Relaxed point defects in Mg2TeS (I-42d)

Each is one defect in a periodic cell, named by the atoms that it adds and removes. Nearby atoms may have rearranged, and its site needn't be the most stable one. Unless it was free, the lattice is the bulk crystal's, which may come from another functional.

Te in place of one Mg atom (Mg23S12Te13, charge +1, atomic moments summing to 0.6 μB), loosely relaxed in r2SCAN+rVV10:
48
Lattice="3.0259 -9.0778 -5.9849 3.0259 9.0778 -5.9849 9.0778 -3.0259 5.9849" pbc="T T T"
Te 6.081 -2.961 -9.074
Te 6.036 2.965 -8.938
S 9.157 -0.312 -8.718
Mg 4.441 -4.629 -7.651
Mg 4.516 1.147 -7.453
Mg 7.477 -1.389 -7.305
S 6.08 -5.788 -6.248
Te 3.07 3.025 -6.025
Te 9.11 -3.085 -5.917
S 6.014 -0.033 -5.918
S 12.095 0.013 -5.914
Te 9.068 3.046 -5.922
Te 5.251 -7.838 -4.732
Mg 7.259 -4.503 -4.469
Mg 13.29 -4.528 -4.452
Mg 4.719 -1.515 -4.453
Mg 7.297 1.495 -4.472
Mg 4.831 4.533 -4.52
Mg 10.832 -1.505 -4.443
Te 8.969 -6.119 -3.01
S 12.054 -3.053 -2.973
S 5.995 -3.021 -2.99
Te 9.06 0.003 -2.96
Te 2.971 0.063 -3
S 6.094 3.065 -3.019
Mg 4.554 1.829 -1.584
Mg 10.559 -10.101 -1.546
Mg 4.552 -4.303 -1.481
Mg 10.488 -4.302 -1.529
Mg 1.587 -1.784 -1.503
Mg 7.509 -1.767 -1.5
Mg 10.601 1.776 -1.498
Mg 7.585 4.289 -1.503
Mg 7.524 -7.839 -1.38
Te 12.059 -12.028 -0.074
Te 12.037 -6.033 -0.012
S 3.069 -3.016 0.014
S 9.037 -3.012 -0.03
Te 5.984 0.02 -0.019
S 9.101 3.052 -0.015
Mg 10.299 -1.483 1.422
Mg 7.77 1.559 1.417
Mg 10.334 -7.561 1.539
Mg 7.89 -4.544 1.508
Mg 4.377 -1.603 1.555
S 9.054 0.071 2.89
S 9.114 -6.042 3.035
Te 6.196 -3.033 3.094

Mg in place of one S atom (Mg25S11Te12, charge +2), loosely relaxed in r2SCAN+rVV10:
48
Lattice="3.0259 -9.0778 -5.9849 3.0259 9.0778 -5.9849 9.0778 -3.0259 5.9849" pbc="T T T"
Te 5.926 -3.116 -9.111
S 9.034 -0.061 -9.05
Mg 7.352 -1.242 -7.706
Mg 4.592 1.11 -7.589
Mg 4.483 -4.898 -7.54
S 6.044 -6.089 -6.063
Te 3.123 2.846 -5.98
Te 8.975 2.898 -6.025
S 5.979 5.97 -6.032
Te 8.806 -2.761 -5.871
Mg 7.102 0.771 -5.246
Mg 4.808 -7.629 -4.606
Mg 13.272 -4.571 -4.618
Mg 7.179 -4.579 -4.501
Mg 4.742 -1.602 -4.521
Mg 10.85 -1.44 -4.503
Mg 4.813 4.474 -4.486
Mg 8.497 2.894 -3.255
Te 3.023 -6.13 -3.079
Te 9.033 -6.06 -3.079
S 12.058 -3.049 -3.092
S 12.012 2.939 -3.064
S 5.982 -3.059 -2.99
Te 3.03 -0.058 -3.036
Te 8.974 0.105 -3.036
Te 8.967 5.829 -3.005
S 6.08 3.06 -2.889
Mg 10.571 -10.436 -1.56
Mg 7.575 -7.916 -1.614
Mg 10.564 -4.302 -1.585
Mg 1.482 -1.848 -1.578
Mg 4.444 -4.314 -1.547
Mg 7.482 -1.785 -1.524
Mg 4.548 1.681 -1.492
Mg 10.74 1.661 -1.362
Mg 7.211 4.474 -1.172
S 8.971 2.985 -0.165
S 9.07 -9.129 -0.095
Te 12.084 -6.076 -0.084
S 9.061 -3.03 -0.097
Te 12.085 5.969 -0.08
Te 6.004 -0.095 0.036
Mg 10.323 -7.619 1.417
Mg 7.896 -4.552 1.369
Mg 4.193 -1.621 1.452
Mg 10.305 -1.583 1.474
Mg 7.792 1.459 1.451
S 9.019 -0.082 2.924

Mg in place of one S atom (Mg25S11Te12, charge +4), loosely relaxed in r2SCAN+rVV10:
48
Lattice="3.0259 -9.0778 -5.9849 3.0259 9.0778 -5.9849 9.0778 -3.0259 5.9849" pbc="T T T"
Te 5.914 -3.07 -9.091
Mg 7.799 -1.526 -7.984
Mg 4.514 -4.863 -7.475
Te 8.795 -2.947 -5.954
Te 9.131 2.789 -6.025
Te 3.15 2.91 -5.961
S 5.996 -6.015 -5.938
Mg 10.752 -1.477 -4.753
Mg 4.773 -7.604 -4.556
Mg 13.332 -4.509 -4.649
Mg 4.839 4.722 -4.49
Mg 7.208 -4.601 -4.377
Mg 4.728 1.495 -4.33
Mg 4.272 -2.202 -3.932
Mg 8.1 2.135 -3.687
S 11.954 -3.038 -3.272
S 6.139 -9.072 -3.163
Te 9.113 -6.05 -3.052
Te 3.113 -5.907 -3.124
Te 9.002 5.875 -3.06
Te 9.268 -0.098 -2.853
S 5.96 3.033 -2.926
S 6.074 -3.158 -2.774
Te 3.065 0.041 -2.847
Mg 13.175 -1.308 -2.266
Mg 10.573 -10.431 -1.647
Mg 7.68 -7.916 -1.642
Mg 10.538 -4.189 -1.619
Mg 10.699 1.834 -1.481
Mg 1.415 -1.887 -1.433
Mg 7.602 -1.813 -1.432
Mg 4.596 -4.431 -1.292
Mg 7.5 4.458 -1.249
Mg 4.611 1.801 -1.118
Te 12.123 -5.935 -0.176
S 9.139 -9.144 -0.133
S 9.074 2.998 -0.098
S 9.1 -3.086 0.013
S 3.064 -3.015 -0.045
Te 6.203 -0.015 0.04
Mg 10.348 -7.528 1.256
Mg 7.855 -4.636 1.424
Mg 4.384 -1.52 1.393
Mg 10.234 -1.581 1.506
Mg 7.922 1.538 1.529
S 9.152 -6.121 2.926
S 9.106 -0.039 2.971
Te 9.084 -3.032 5.896

Mg in place of one S atom (Mg25S11Te12, charge -2), relaxed in r2SCAN+rVV10:
48
Lattice="3.0259 -9.0778 -5.9849 3.0259 9.0778 -5.9849 9.0778 -3.0259 5.9849" pbc="T T T"
Te 6.011 -0.002 -11.85
Te 6.117 -3.319 -9.215
S 8.973 0.007 -8.929
Mg 4.809 0.957 -8.663
Mg 6.874 -1.054 -7.596
Mg 4.533 -4.719 -7.455
Te 8.74 -2.763 -6.076
Te 3.109 -2.78 -6.033
Mg 5.542 1.054 -5.994
S 6.005 -6.01 -5.925
S 6.062 5.939 -5.875
Mg 10.62 -1.392 -4.66
Mg 5.063 3.99 -4.636
Mg 13.354 -4.748 -4.474
Mg 7.26 -4.459 -4.464
Mg 4.786 -7.497 -4.411
Mg 5.227 -1.391 -4.433
Mg 7.346 1.767 -4.124
S 11.825 -3.117 -3.431
Te 3.007 -5.72 -3.252
Te 9.082 -6.007 -3.027
Te 3.052 -0.043 -2.875
Te 9.053 -0.015 -2.852
S 12.136 3.062 -2.866
S 6.04 -3.135 -2.79
Te 9.052 6.005 -2.841
S 6.062 3.116 -2.521
Mg 7.544 -7.824 -1.565
Mg 10.601 -10.341 -1.453
Mg 10.601 -4.15 -1.537
Mg 1.579 -1.803 -1.35
Mg 7.523 -1.814 -1.377
Mg 10.668 1.703 -1.43
Mg 4.542 -4.472 -1.303
Mg 4.507 1.728 -1.313
Mg 7.485 4.441 -1.128
Te 12.174 -0.315 -0.23
S 9.064 -9.038 -0.048
S 9.062 2.906 0.01
S 9.111 -2.988 0.085
Te 6.276 -6.097 0.158
Te 5.977 -0.116 0.174
Mg 10.242 -7.285 1.28
Mg 7.807 1.446 1.541
Mg 7.913 -4.48 1.617
Mg 10.445 -1.515 1.558
Mg 4.153 -1.608 1.677
S 9.098 -0.03 3.041

Mg in place of one S atom (Mg25S11Te12, charge -4), loosely relaxed in r2SCAN+rVV10:
48
Lattice="3.0259 -9.0778 -5.9849 3.0259 9.0778 -5.9849 9.0778 -3.0259 5.9849" pbc="T T T"
Te 6.118 -3.14 -9.031
Mg 4.741 1.12 -8.089
Mg 4.605 -4.859 -7.529
Mg 6.486 -0.95 -7
Te 8.78 -2.778 -6.089
Te 15.084 -3.053 -5.965
S 6.075 -6.076 -5.939
Te 9.157 2.934 -5.909
S 6.066 5.936 -5.905
Mg 4.641 0.727 -5.409
Mg 10.655 -1.445 -4.649
Mg 7.441 -4.59 -4.465
Mg 5.059 -1.87 -4.502
Mg 7.062 1.558 -4.493
Mg 4.865 4.185 -4.517
Mg 4.819 -7.61 -4.445
Mg 13.375 -4.605 -4.412
S 11.944 -2.975 -3.34
Te 3.068 -5.823 -3.2
S 6.085 -9.088 -3.046
Te 9.238 -6.008 -2.95
Te 9.001 0.082 -3.033
Te 9.075 6.013 -2.953
S 6.172 -3.264 -2.79
Te 3.073 -0.119 -2.778
S 6.104 3.13 -2.644
Mg 7.582 -7.791 -1.671
Mg 10.406 1.98 -1.6
Mg 10.622 -10.329 -1.523
Mg 7.703 -1.843 -1.506
Mg 4.564 -4.411 -1.368
Mg 1.489 -1.887 -1.387
Mg 4.613 1.721 -1.353
Mg 7.462 4.495 -1.227
Mg 11.55 -3.608 -0.946
Te 11.998 0.25 -0.285
S 9.017 -9.091 -0.105
Te 12.048 -6.213 -0.097
S 9.219 -3.024 0.007
Te 6.153 -0.128 0.036
S 8.988 3.086 0.051
Mg 10.2 -7.517 1.368
Mg 7.866 -4.463 1.422
Mg 10.618 -1.556 1.393
Mg 4.248 -1.53 1.534
Mg 7.868 1.471 1.557
S 9.06 -5.978 2.942
S 9.176 -0.127 2.938

Mg in place of one S atom (Mg25S11Te12, charge +3, atomic moments summing to 0.2 μB), relaxed in r2SCAN+rVV10:
48
Lattice="3.0259 -9.0778 -5.9849 3.0259 9.0778 -5.9849 9.0778 -3.0259 5.9849" pbc="T T T"
Te 5.911 -3.115 -9.171
Mg 7.562 -1.38 -7.915
Mg 4.343 1.323 -7.907
Mg 4.48 -4.883 -7.56
S 6.051 -6.072 -6.104
S 5.964 5.98 -6.036
Te 8.712 -2.779 -5.893
Te 3.202 2.75 -5.9
Te 8.928 2.83 -5.93
Mg 4.807 -7.619 -4.676
Mg 13.282 -4.548 -4.708
Mg 10.77 -1.423 -4.613
Mg 6.925 1.16 -4.647
Mg 7.164 -4.633 -4.48
Mg 4.861 4.478 -4.481
Mg 4.636 -1.781 -4.317
S 11.957 -3.078 -3.23
S 6.063 -9.083 -3.143
Te 3.061 -6.088 -3.124
Te 9.047 -6.076 -3.086
Te 3.016 -0.067 -2.979
Te 9.033 0.045 -2.967
Mg 8.809 2.923 -3.012
S 11.918 2.914 -3.037
S 6.183 2.98 -2.953
Te 8.953 5.878 -3.017
S 6.011 -3.162 -2.901
Mg 10.553 -10.377 -1.602
Mg 7.554 -7.871 -1.594
Mg 10.557 -4.307 -1.606
Mg 1.431 -1.868 -1.569
Mg 7.516 -1.825 -1.504
Mg 4.56 1.69 -1.489
Mg 4.462 -4.374 -1.446
Mg 10.812 1.536 -1.273
Mg 7.218 4.516 -1.196
S 8.993 2.978 -0.249
S 9.059 -9.104 -0.114
Te 12.082 -6.067 -0.101
S 9.081 -3.063 -0.08
Te 6.036 -0.084 -0.011
Mg 7.858 -4.551 1.343
Mg 10.289 -7.593 1.4
Mg 4.227 -1.588 1.38
Mg 7.795 1.464 1.417
Mg 10.29 -1.629 1.502
S 9.036 -0.059 2.89
Te 9.045 -3.062 5.853

Mg in place of one S atom (Mg25S11Te12, charge +1, atomic moments summing to 0.3 μB), relaxed in r2SCAN+rVV10:
48
Lattice="3.0259 -9.0778 -5.9849 3.0259 9.0778 -5.9849 9.0778 -3.0259 5.9849" pbc="T T T"
Te 5.957 -3.169 -9.179
Mg 7.2 -1.074 -7.786
Mg 4.756 0.924 -7.707
Mg 4.488 -4.84 -7.539
S 6.05 -6.052 -6.064
Te 3.097 -2.95 -6.029
Te 3.237 2.7 -6.021
Te 8.896 2.823 -5.962
S 5.965 5.953 -6.035
Te 8.738 -2.676 -5.946
Mg 6.895 0.697 -5.06
Mg 4.791 -7.584 -4.613
Mg 13.272 -4.604 -4.63
Mg 10.844 -1.43 -4.562
Mg 7.192 -4.524 -4.511
Mg 4.838 4.398 -4.51
Mg 4.866 -1.459 -4.401
S 12.022 -3.069 -3.174
S 6.018 -9.116 -3.125
Te 2.995 -6.074 -3.133
Te 9.034 -6.037 -3.072
Mg 8.545 2.81 -3.13
S 11.978 2.932 -3.055
Te 9.075 0.046 -2.955
Te 8.955 5.848 -3.017
S 5.994 -3.106 -2.919
Te 2.953 -0.06 -2.947
S 6.106 3.045 -2.856
Mg 10.562 -10.407 -1.594
Mg 7.524 -7.892 -1.624
Mg 10.598 -4.285 -1.58
Mg 4.435 -4.365 -1.53
Mg 1.428 -1.857 -1.544
Mg 7.512 -1.806 -1.516
Mg 4.529 1.685 -1.491
Mg 10.816 1.557 -1.323
Mg 7.195 4.528 -1.173
S 8.979 2.968 -0.218
S 9.074 -9.078 -0.131
S 9.065 -3.058 -0.064
Te 12.043 6 -0.074
Te 6.014 -0.094 0.02
Mg 10.343 -7.55 1.373
Mg 7.839 -4.583 1.354
Mg 4.184 -1.616 1.423
Mg 7.78 1.474 1.436
Mg 10.337 -1.582 1.476
S 9.035 -0.05 2.91

Mg in place of one S atom (Mg25S11Te12, charge -3, atomic moments summing to 0.3 μB), loosely relaxed in r2SCAN+rVV10:
48
Lattice="3.0259 -9.0778 -5.9849 3.0259 9.0778 -5.9849 9.0778 -3.0259 5.9849" pbc="T T T"
Te 5.976 -2.997 -8.99
Mg 4.749 1.007 -8.289
Mg 4.601 -4.827 -7.457
Mg 6.873 -0.737 -7.229
Te 8.762 -2.873 -6.138
Te 3.1 3.241 -6.061
Te 3.108 -3.098 -5.958
Te 15.096 -3.013 -5.982
S 6.122 -6.091 -5.937
S 6.075 6.041 -5.88
Te 9.031 2.875 -5.833
Mg 4.546 0.629 -5.623
Mg 10.637 -1.454 -4.762
Mg 13.3 -4.634 -4.601
Mg 4.789 -7.547 -4.441
Mg 7.435 -4.605 -4.415
Mg 5.215 -1.731 -4.384
Mg 7.047 1.215 -4.442
Mg 4.798 4.548 -4.357
S 11.922 -3.013 -3.479
Te 3.037 -5.812 -3.148
S 6.032 -9.039 -2.984
Te 9.276 -5.944 -2.86
Te 9.096 -0.056 -2.933
Te 9.066 6.025 -2.944
Te 3.062 -0.128 -2.832
S 6.04 3.043 -2.849
S 6.186 -3.264 -2.727
Mg 7.554 -7.713 -1.613
Mg 10.612 -10.306 -1.533
Mg 10.523 1.829 -1.529
Mg 1.48 -1.852 -1.4
Mg 7.703 -1.885 -1.392
Mg 4.583 1.696 -1.426
Mg 7.426 4.394 -1.377
Mg 4.535 -4.402 -1.315
Mg 11.374 -3.733 -1.138
S 9.032 -9.038 -0.12
S 8.954 2.986 -0.051
S 9.228 -3.07 0.084
Te 6.135 -0.075 0.073
Mg 10.237 -7.47 1.358
Mg 7.818 -4.533 1.455
Mg 10.572 -1.534 1.453
Mg 4.262 -1.472 1.581
Mg 7.85 1.502 1.595
S 9.047 -6.024 2.986
S 9.187 -0.069 2.972

Mg in place of one Te atom (Mg25S12Te11, charge +4), relaxed in r2SCAN+rVV10:
48
Lattice="3.0259 -9.0778 -5.9849 3.0259 9.0778 -5.9849 9.0778 -3.0259 5.9849" pbc="T T T"
Mg 5.299 -0.016 -9.765
Te 6.048 -2.603 -9.26
Te 6.067 2.62 -9.253
Mg 4.652 -4.667 -7.573
Mg 7.639 -1.094 -7.4
Mg 4.403 1.35 -7.169
S 6.196 -5.874 -6.135
Te 9.159 -2.914 -6.093
S 6.029 0.045 -5.948
Mg 7.455 -4.373 -4.602
Mg 4.769 -1.464 -4.467
Mg 10.819 -1.427 -4.524
Mg 7.337 1.529 -4.462
Mg 4.852 4.573 -4.521
Mg 5.487 -7.245 -4.323
Mg 12.217 -5.424 -3.636
S 6.183 -9.141 -3.057
Te 9.233 -6.05 -3.147
S 5.99 -3.111 -3.099
S 12.093 -2.983 -2.951
Te 9.079 0.004 -2.964
Te 2.893 0.071 -2.994
S 6.089 3.105 -3.035
Mg 10.442 -10.002 -1.933
Mg 1.824 -2.101 -1.808
Mg 7.476 -1.803 -1.617
Mg 4.573 1.82 -1.627
Mg 7.7 -7.87 -1.544
Mg 4.684 -4.426 -1.521
Mg 10.588 1.833 -1.549
Mg 7.588 4.3 -1.495
Mg 10.421 -4.187 -1.394
Te 5.874 -0.105 -0.156
S 9.187 -9.161 -0.077
Te 6.14 -6.181 -0.075
Te 12.136 -5.974 -0.139
S 3.132 -3.162 -0.093
S 8.953 -2.951 -0.014
S 9.078 3.047 -0.013
Te 12.035 0.155 0.082
Mg 7.755 1.316 1.073
Mg 10.413 -7.612 1.325
Mg 7.899 -4.626 1.424
Mg 10.256 -1.471 1.428
Mg 4.378 -1.692 1.491
S 9.172 -6.172 2.889
S 9.144 0.228 2.85
Te 6.244 -3.118 3.026

Mg in place of one Te atom (Mg25S12Te11, charge -2), relaxed in r2SCAN+rVV10:
48
Lattice="3.0259 -9.0778 -5.9849 3.0259 9.0778 -5.9849 9.0778 -3.0259 5.9849" pbc="T T T"
Te 6.075 -2.97 -9.048
Te 6 2.879 -9.024
Mg 4.661 -4.808 -7.585
Mg 7.617 -1.237 -7.527
Mg 4.55 1.153 -7.408
S 6.123 -6.079 -6.095
Te 9.147 -3.018 -6.023
Te 9.002 3.072 -5.953
Te 3.006 -3.21 -5.937
S 6.089 -0.088 -5.927
Te 3.059 2.974 -5.946
S 6.093 6.017 -5.925
Mg 4.277 -7.648 -5.275
Mg 11.609 -1.929 -4.908
Mg 7.329 -4.563 -4.586
Mg 13.136 -4.602 -4.475
Mg 4.772 -1.586 -4.474
Mg 4.838 4.494 -4.474
Mg 7.409 1.385 -4.419
S 5.901 -9.021 -3.162
Te 9.25 -0.196 -3.103
Te 9.05 -6.087 -3.04
S 6.049 -3.118 -3.025
Te 2.974 -0.105 -2.965
S 6.125 2.98 -3.014
S 12.076 3.098 -2.832
S 12.049 -3.18 -2.73
Mg 7.35 -7.767 -1.624
Mg 7.639 -1.837 -1.587
Mg 4.568 1.718 -1.583
Mg 4.447 -4.332 -1.549
Mg 10.556 1.655 -1.514
Mg 7.644 4.325 -1.548
Mg 10.523 -4.415 -1.361
Mg 11.005 -9.352 -1.003
Mg 1.342 -1.597 -1.035
Mg 11.091 6.086 -0.496
Te 6.021 -0.124 -0.102
S 8.982 2.88 -0.095
S 8.866 -8.745 0.027
S 9.03 -3.088 0.048
Mg 7.718 1.45 1.363
Mg 10.32 -1.561 1.513
Mg 7.78 -4.56 1.583
Mg 4.279 -1.508 1.565
Mg 10.193 -7.55 1.7
S 9.157 0.16 2.81
Te 6.235 -2.872 3.122

Mg in place of one Te atom (Mg25S12Te11, charge -4), loosely relaxed in r2SCAN+rVV10:
48
Lattice="3.0259 -9.0778 -5.9849 3.0259 9.0778 -5.9849 9.0778 -3.0259 5.9849" pbc="T T T"
Te 6.224 -2.94 -9.059
Te 6.09 2.834 -9.064
Mg 4.728 -4.699 -7.583
Mg 7.722 -1.229 -7.448
Mg 4.547 1.226 -7.41
S 6.105 -6.038 -6.083
S 5.96 5.944 -6.119
Te 3.031 -3.127 -5.944
Te 9.194 -3.049 -5.932
S 6.117 -0.078 -5.94
Te 2.965 2.813 -5.828
Te 9.059 3.091 -5.84
Mg 4.181 -7.918 -5.411
Mg 11.838 -2.037 -5.144
Mg 13.578 -4.46 -4.747
Mg 4.813 4.414 -4.599
Mg 7.333 -4.584 -4.538
Mg 4.859 -1.596 -4.471
Mg 7.403 1.38 -4.39
Te 8.751 6.228 -3.125
S 5.936 -8.919 -2.984
Te 9.093 -5.995 -2.952
S 6.069 -3.128 -2.971
Te 9.154 -0.233 -3.031
Te 3.113 -0.136 -2.984
S 6.069 2.951 -3.026
S 12.238 -3.188 -2.896
S 12.064 2.908 -2.821
Mg 4.535 1.728 -1.551
Mg 7.572 4.295 -1.591
Mg 7.432 -7.718 -1.515
Mg 4.478 -4.402 -1.536
Mg 10.609 -4.206 -1.381
Mg 7.588 -1.829 -1.435
Mg 10.586 1.505 -1.443
Mg 1.296 -1.534 -1.223
Mg 11.101 -9.323 -1.032
S 9.062 2.964 -0.145
Te 5.988 -0.034 0.004
S 8.959 -8.762 0.064
S 9.017 -3.088 0.134
Mg 3.857 -1.367 1.352
Mg 7.746 1.619 1.354
Mg 10.298 -7.588 1.726
Mg 7.807 -4.455 1.841
Mg 9.664 -2.037 2.442
S 9.184 0.376 2.813
Mg 7.999 -3.003 4.816

Mg in place of one Te atom (Mg25S12Te11, charge -1, atomic moments summing to 0.3 μB), relaxed in r2SCAN+rVV10:
48
Lattice="3.0259 -9.0778 -5.9849 3.0259 9.0778 -5.9849 9.0778 -3.0259 5.9849" pbc="T T T"
Te 6.068 -2.837 -9.201
Te 6.011 2.809 -9.093
Mg 4.797 -4.709 -7.697
Mg 7.605 -1.222 -7.556
Mg 4.535 1.14 -7.419
Mg 14.026 -2.88 -6.375
S 6.087 -6.095 -6.143
Te 9.078 -3.045 -6.045
S 6.082 -0.098 -5.952
Te 3.063 2.984 -5.966
Te 9.02 3.047 -5.962
Mg 4.526 -7.844 -5.107
Mg 11.322 -1.844 -4.709
Mg 7.314 -4.628 -4.587
Mg 4.812 -1.64 -4.511
Mg 4.839 4.524 -4.518
Mg 12.93 -4.543 -4.439
Mg 7.381 1.394 -4.446
S 5.966 -9.037 -3.167
Te 9.242 -0.184 -3.109
Te 9.068 -6.137 -3.047
S 6.058 -3.16 -3.041
Te 3.024 -0.115 -3.043
S 6.112 3.007 -3.044
S 12.077 3.159 -2.771
S 11.941 -3.166 -2.648
Mg 7.413 -7.805 -1.583
Mg 4.455 -4.384 -1.587
Mg 7.631 -1.866 -1.598
Mg 4.581 1.716 -1.613
Mg 7.628 4.321 -1.554
Mg 10.554 1.67 -1.497
Mg 10.459 -4.47 -1.305
Mg 1.442 -1.502 -1.116
Mg 11.085 -9.134 -0.982
Te 6.036 -0.125 -0.124
S 8.964 2.874 -0.084
Te 12.089 -6.315 0.018
S 3.072 -3.059 -0.01
S 8.928 -8.798 0.091
S 8.996 -3.098 0.072
Mg 7.75 1.393 1.38
Mg 4.316 -1.551 1.525
Mg 10.34 -1.58 1.483
Mg 7.733 -4.537 1.62
Mg 10.189 -7.528 1.781
S 9.227 0.137 2.858
Te 6.218 -2.848 3.161

Mg in place of one Te atom (Mg25S12Te11, charge -3, atomic moments summing to 0.2 μB), relaxed in r2SCAN+rVV10:
48
Lattice="3.0259 -9.0778 -5.9849 3.0259 9.0778 -5.9849 9.0778 -3.0259 5.9849" pbc="T T T"
Te 6.04 2.856 -9.05
Te 6.118 -2.996 -8.998
S 8.927 0.093 -9.032
Mg 4.657 -4.829 -7.55
Mg 7.649 -1.243 -7.463
Mg 4.555 1.175 -7.43
S 6.115 -6.083 -6.059
S 6.028 5.97 -6.005
Te 3.015 -3.184 -5.942
Te 9.169 -3.015 -5.948
S 6.085 -0.065 -5.922
Te 3.026 2.956 -5.945
Te 9.02 3.098 -5.91
Mg 4.311 -7.86 -5.257
Mg 11.773 -2.012 -5.021
Mg 7.326 -4.571 -4.564
Mg 13.324 -4.56 -4.543
Mg 4.782 -1.574 -4.476
Mg 4.826 4.478 -4.494
Mg 7.398 1.408 -4.406
Te 9.203 -0.168 -3.07
Te 9.047 -6.071 -2.996
S 6.044 -3.108 -3.014
Te 2.991 -0.099 -2.98
S 6.087 2.974 -3
S 12.089 3.05 -2.859
S 12.107 -3.195 -2.775
Mg 4.446 -4.362 -1.562
Mg 7.607 -1.81 -1.557
Mg 4.539 1.714 -1.554
Mg 7.597 4.334 -1.552
Mg 7.38 -7.767 -1.542
Mg 10.55 1.674 -1.517
Mg 10.545 -4.367 -1.371
Mg 1.328 -1.546 -1.055
Mg 11.045 -9.419 -1.018
Mg 11.1 6.028 -0.739
Te 5.997 -0.104 -0.063
S 8.991 2.927 -0.095
S 8.911 -8.776 0.049
S 9.014 -3.078 0.058
Mg 7.709 1.51 1.359
Mg 4.083 -1.46 1.486
Mg 10.281 -1.571 1.563
Mg 10.236 -7.573 1.7
Mg 7.781 -4.502 1.678
S 9.155 0.22 2.788
Te 6.027 -2.847 3.023

Mg in place of one Te atom (Mg25S12Te11, charge -5, atomic moments summing to 0.2 μB), loosely relaxed in r2SCAN+rVV10:
48
Lattice="3.0259 -9.0778 -5.9849 3.0259 9.0778 -5.9849 9.0778 -3.0259 5.9849" pbc="T T T"
Te 6.103 2.822 -9.094
Te 6.225 -2.969 -9.007
S 8.964 0.177 -8.862
Mg 4.695 -4.739 -7.534
Mg 7.727 -1.246 -7.401
Mg 4.556 1.227 -7.433
S 6.156 -6.023 -6.07
S 5.946 5.884 -6.13
Te 3.051 -3.085 -5.946
Te 9.21 -3.048 -5.896
S 6.116 -0.058 -5.93
Te 2.96 2.81 -5.849
Te 9.066 3.109 -5.833
Mg 4.297 -7.938 -5.472
Mg 11.91 -2.08 -5.187
Mg 13.676 -4.521 -4.855
Mg 4.797 4.403 -4.587
Mg 7.351 -4.57 -4.514
Mg 4.851 -1.566 -4.464
Mg 7.407 1.402 -4.394
Te 8.641 6.243 -3.186
S 6.069 -3.111 -2.967
Te 3.077 -0.165 -2.958
Te 9.151 -0.201 -3.023
S 6.049 2.937 -3.019
Te 9.098 -5.988 -2.924
S 12.283 -3.209 -2.922
S 12.064 2.904 -2.874
Mg 4.473 -4.418 -1.551
Mg 7.552 4.311 -1.6
Mg 7.461 -7.721 -1.456
Mg 4.525 1.694 -1.544
Mg 10.642 -4.176 -1.388
Mg 7.592 -1.806 -1.429
Mg 10.603 1.554 -1.441
Mg 1.218 -1.591 -1.112
Mg 11.175 -9.374 -0.983
S 9.024 2.954 -0.156
Te 5.981 -0.033 0.016
S 9.005 -8.78 0.07
S 9.024 -3.074 0.117
Mg 3.656 -1.232 1.238
Mg 7.726 1.619 1.363
Mg 10.333 -7.572 1.696
Mg 7.793 -4.401 1.855
Mg 9.646 -2.037 2.46
S 9.18 0.379 2.802
Mg 7.932 -3.045 4.744

One interstitial Mg atom (Mg49S24Te24, charge +2), relaxed in r2SCAN+rVV10:
97
Lattice="-9.0778 -9.0778 -5.9849 9.0778 -9.0778 -5.9849 6.0519 -6.0519 11.9698" pbc="T T T"
Mg 1.811 -16.638 -10.479
Te 0.007 -15.133 -9.023
Mg 1.489 -13.359 -7.511
Mg -4.488 -13.344 -7.496
Mg 1.632 -19.308 -7.362
Te 2.974 -15.198 -6.054
Te -3.014 -15.121 -5.974
S -6.022 -12.099 -6.005
S 0.013 -12.117 -5.996
Te 3.079 -9.102 -5.951
S 6.142 -12.199 -5.881
Mg 4.819 -19.719 -4.502
Mg 1.231 -16.653 -4.458
Mg -1.227 -13.619 -4.488
Mg 4.493 -13.622 -4.489
Mg 7.565 -13.623 -4.488
Mg -4.766 -10.586 -4.511
Mg 1.231 -10.593 -4.517
Mg 7.342 -10.41 -4.464
Mg -1.218 -7.571 -4.53
Mg 4.824 -7.515 -4.485
S 6.142 -15.046 -3.096
Te 3.09 -18.132 -3.027
S 0.021 -15.119 -2.985
Te -3.021 -12.115 -3.013
S -6.033 -9.093 -3.002
S 0.001 -9.079 -3.008
S 6.061 -9.029 -2.963
Te -3.027 -6.08 -3.035
Te 3.032 -6.029 -2.989
Te 9.131 -12.098 -2.919
Te 2.975 -12.05 -2.921
Mg -1.492 -4.273 -1.72
Mg 1.632 -7.944 -1.607
Mg 4.573 -22.43 -1.486
Mg -1.489 -16.37 -1.493
Mg 4.559 -16.383 -1.485
Mg 1.497 -13.892 -1.454
Mg -1.489 -10.373 -1.53
Mg 4.582 -10.309 -1.474
Mg -4.503 -7.856 -1.526
Mg 7.594 -7.785 -1.474
Mg 7.589 -13.893 -1.272
Te 0.046 -6.07 -0.078
S 3.06 -21.175 -0.012
Te 0.058 -18.138 -0.028
Te 6.11 -18.126 -0.022
S -2.997 -15.118 -0.006
S 3.075 -15.116 -0.016
Te 0.009 -12.094 0.023
Te 6.055 -12.087 0.043
S -3.023 -9.134 -0.04
S 3.053 -9.076 0.011
S 9.077 -9.086 0.014
S 9.144 -15.163 0.061
Mg 4.303 -19.643 1.46
Mg 7.866 -16.664 1.547
Mg 1.826 -16.64 1.481
Mg -1.755 -13.623 1.505
Mg 4.29 -13.634 1.531
Mg 1.812 -10.608 1.499
Mg 7.859 -10.597 1.542
Mg -1.745 -7.754 1.463
Mg 4.32 -7.578 1.51
Mg 1.923 -4.545 1.489
Mg 10.375 -13.65 1.574
S 3.062 -18.155 2.973
S 9.12 -18.187 3.021
Te 12.166 -15.184 3.036
Te 0.05 -15.125 2.967
Te 6.093 -15.134 3.005
S -3.007 -12.112 2.995
S 3.051 -12.107 2.997
S 9.128 -12.107 3.013
Te 0.049 -9.08 3.007
Te 6.079 -9.078 3.014
S 3.049 -6.07 3.001
Mg 4.56 -16.914 4.478
Mg 10.601 -16.915 4.494
Mg 1.537 -13.352 4.486
Mg 7.62 -13.368 4.498
Mg -1.489 -10.868 4.478
Mg 4.572 -10.875 4.484
Mg 10.648 -10.835 4.476
Mg 1.562 -7.316 4.519
Mg 4.578 -4.812 4.481
Te -2.963 -15.144 5.958
Te 3.052 -15.135 5.969
S 0.017 -12.108 5.974
S 6.095 -12.117 5.971
Te 3.065 -9.099 5.992
Te 3.028 -3.075 5.996
Mg 7.354 -10.585 7.412
Mg 4.841 -7.56 7.44
Mg 1.254 -10.592 7.454
S 6.12 -9.064 8.918
Mg 7.628 -7.828 10.425
